Relaxed structures from a DFT study of interstitial O in B4C (Cm)

They can include metastable forms and reference structures, such as a clean host or a free molecule. Learned potentials proposed many of the starting structures, and made any amorphous part.

A periodic cell (B96C24O, charge -1, net moment 1 μB), relaxed in DD-RSH-CAM:
121
Lattice="-4.8622 0 8.8409 -8.7521 -5.594 -0.0004 8.7521 -5.594 0.0004" pbc="T T T"
B -8.742 -5.601 0.018
B -3.486 -6.953 0.523
B 0.906 -7.028 0.487
B 5.242 -6.95 0.473
B -3.507 -4.234 0.502
B 5.254 -4.237 0.5
B 0.863 -4.148 0.534
B 0.873 -1.441 0.544
B 0.862 -9.744 0.551
B -1.998 -9.307 1.343
B -1.98 -7.509 1.344
B 2.396 -6.479 1.302
B 2.37 -4.677 1.344
B -2.008 -3.689 1.329
B -2.009 -1.887 1.304
B -0.576 -10.285 1.44
B -4.944 -7.474 1.423
B 3.797 -7.471 1.376
B -6.384 -6.49 1.359
B -0.541 -6.522 1.367
B -6.4 -4.681 1.364
B -0.578 -4.695 1.422
B -4.963 -3.702 1.405
B 3.804 -3.696 1.416
B -0.573 -0.914 1.438
B 1.01 -7.044 2.204
B 5.285 -6.941 2.212
B -3.446 -4.21 2.245
B 0.891 -9.728 2.324
B -3.426 -6.969 2.268
B 0.93 -4.159 2.299
B 5.311 -4.225 2.254
B 0.932 -1.446 2.306
B -2.616 -2.736 2.72
B -2.558 -8.415 2.795
B 0.036 -5.698 2.825
B -6.95 -5.586 2.799
B 1.825 -5.597 2.771
B -4.351 -8.389 2.891
B -8.742 -5.599 2.911
B -4.384 -2.78 2.854
C 0.959 -8.337 3.119
C -3.291 -5.588 3.083
C 5.438 -5.594 3.08
C 1.017 -2.788 3.153
B -4.633 -5.597 3.569
B 4.098 -5.601 3.565
B -0.391 -7.875 3.691
B -0.289 -3.022 3.852
C -1.768 -2.664 3.981
C -1.681 -8.514 4.104
C -5.978 -5.595 4.076
C 2.764 -5.59 4.086
C -0.662 -6.213 4.175
B -6.776 -8.397 4.426
C -5.058 -8.385 4.392
B 1.903 -8.376 4.392
B -2.327 -5.654 4.353
C -9.456 -5.607 4.394
B 6.301 -5.602 4.417
C -5.095 -2.783 4.362
O -0.383 -4.009 4.848
B -1.552 -9.812 4.92
B -1.694 -7.198 4.929
B -5.917 -6.953 4.947
B 2.809 -6.96 4.937
B -5.937 -4.223 4.916
B -1.808 -3.918 4.887
B -1.591 -1.412 4.911
B 2.878 -4.227 4.961
B -0.037 -6.505 5.684
B -8.796 -4.723 5.748
B -4.424 -3.693 5.724
B -4.43 -1.896 5.748
B -4.362 -9.27 5.766
B -4.404 -7.475 5.765
B -8.804 -6.528 5.755
B -3.007 -6.492 5.848
B -2.973 -4.69 5.828
B -7.375 -3.715 5.837
B -2.978 -10.286 5.854
B -7.335 -7.489 5.874
B 1.376 -7.497 5.864
B 0.22 -4.633 5.931
B -3.011 -0.9 5.858
B 1.568 -3.689 5.991
B -5.733 -9.801 6.723
B -5.827 -6.955 6.701
B -1.479 -7.026 6.677
B 2.899 -6.968 6.688
B -10.221 -4.189 6.675
B -5.846 -4.216 6.666
B -1.5 -1.426 6.679
B -1.59 -4.164 6.811
B -4.908 -8.368 7.218
B -9.36 -5.612 7.203
B -0.617 -5.569 7.159
B -4.975 -2.798 7.197
B -11.161 -5.594 7.336
B -2.421 -5.622 7.33
B -6.775 -2.807 7.312
B -6.694 -8.369 7.371
C -1.332 -8.403 7.484
C -5.712 -5.576 7.499
C 3.055 -5.592 7.524
C -1.348 -2.78 7.529
B -2.66 -8.412 7.992
B -7.061 -5.586 7.972
B 1.694 -5.585 7.961
B -2.693 -2.789 8.019
C -3.99 -8.397 8.509
C -8.401 -5.601 8.487
C 0.341 -5.592 8.451
C -4.042 -2.794 8.5
B -9.219 -8.383 8.835
C -7.481 -8.391 8.824
B -0.481 -8.396 8.805
C -11.886 -5.588 8.835
B -4.852 -5.588 8.82
C -3.133 -5.595 8.803
C -7.505 -2.798 8.792

A periodic cell (B96C24O, charge -2), relaxed in DD-RSH-CAM:
121
Lattice="-4.8622 0 8.8409 -8.7521 -5.594 -0.0004 8.7521 -5.594 0.0004" pbc="T T T"
B -4.361 -8.378 0
B -8.748 -5.598 0.017
B 0.863 -9.741 0.548
B -3.484 -6.953 0.532
B 0.92 -7.024 0.474
B 5.249 -6.947 0.479
B -3.497 -4.231 0.513
B 5.251 -4.234 0.5
B 0.871 -4.149 0.526
B 0.872 -1.44 0.54
B -1.999 -9.305 1.346
B 2.404 -6.481 1.299
B 2.377 -4.676 1.331
B -1.996 -3.69 1.341
B -2.001 -1.888 1.317
B -0.577 -10.282 1.44
B -4.943 -7.471 1.43
B -1.975 -7.508 1.352
B 3.808 -7.472 1.383
B -6.384 -6.485 1.359
B -0.525 -6.524 1.359
B -6.398 -4.676 1.365
B -0.563 -4.697 1.422
B -4.954 -3.7 1.412
B 3.807 -3.694 1.419
B -0.57 -0.91 1.44
B 1.017 -7.047 2.193
B 5.296 -6.946 2.225
B 0.889 -9.723 2.324
B -3.426 -6.971 2.275
B -3.435 -4.211 2.257
B 0.947 -4.158 2.279
B 5.31 -4.224 2.258
B 0.935 -1.438 2.301
B -2.557 -8.419 2.806
B 0.046 -5.699 2.815
B -6.949 -5.581 2.799
B 1.827 -5.595 2.761
B -2.593 -2.742 2.754
B -4.353 -8.389 2.896
B -8.743 -5.595 2.915
B -4.373 -2.782 2.864
C 0.947 -8.336 3.115
C -3.294 -5.591 3.084
C 5.433 -5.595 3.091
C 1.024 -2.781 3.132
B -4.631 -5.603 3.575
B 4.091 -5.593 3.575
B -0.417 -7.856 3.7
B -0.28 -3.052 3.826
C -1.739 -2.667 4.03
C -1.696 -8.53 4.121
C -0.64 -6.307 4.128
C -5.977 -5.592 4.077
C 2.754 -5.585 4.089
B -6.792 -8.388 4.425
C -5.069 -8.385 4.398
B 1.892 -8.375 4.39
B -2.337 -5.657 4.362
C -9.46 -5.605 4.403
B 6.295 -5.603 4.432
C -5.096 -2.783 4.364
O -0.317 -4.164 4.657
B -1.565 -9.816 4.93
B -1.712 -7.208 4.939
B 2.804 -6.961 4.938
B -5.923 -6.95 4.95
B -5.937 -4.219 4.916
B -1.742 -3.962 4.915
B -1.586 -1.408 4.928
B 2.842 -4.221 4.966
B -0.03 -6.496 5.686
B -4.415 -3.695 5.721
B -4.388 -9.276 5.767
B -4.41 -7.479 5.771
B -8.809 -6.513 5.766
B -8.803 -4.714 5.755
B -2.963 -4.705 5.812
B -7.376 -3.713 5.839
B -4.428 -1.898 5.751
B -2.991 -10.287 5.864
B -7.345 -7.472 5.877
B 1.369 -7.5 5.868
B -3.009 -6.499 5.858
B 0.138 -4.578 5.927
B -3.009 -0.901 5.869
B 1.512 -3.658 6.001
B -5.771 -9.795 6.722
B -1.476 -9.777 6.685
B -1.49 -7.025 6.671
B 2.898 -6.969 6.686
B -5.83 -6.95 6.702
B -5.846 -4.215 6.663
B -1.495 -1.417 6.695
B -1.55 -4.139 6.755
B -0.61 -5.575 7.13
B -4.925 -8.369 7.218
B -9.362 -5.601 7.212
B -4.975 -2.8 7.196
B -11.163 -5.59 7.341
B -2.402 -5.585 7.318
B -6.771 -2.807 7.313
B -6.705 -8.357 7.374
C -1.327 -8.4 7.498
C -5.71 -5.572 7.499
C 3.044 -5.591 7.523
C -1.359 -2.751 7.556
B 1.678 -5.583 7.94
B -2.662 -8.397 7.976
B -7.057 -5.583 7.976
B -2.694 -2.819 8.022
C 0.335 -5.587 8.448
C -3.992 -8.399 8.498
C -8.396 -5.597 8.495
C -4.046 -2.793 8.497
C -7.485 -8.386 8.83
C -11.888 -5.586 8.835
B -4.842 -5.589 8.815
C -3.118 -5.588 8.79
B -9.225 -2.801 8.812
C -7.498 -2.797 8.801
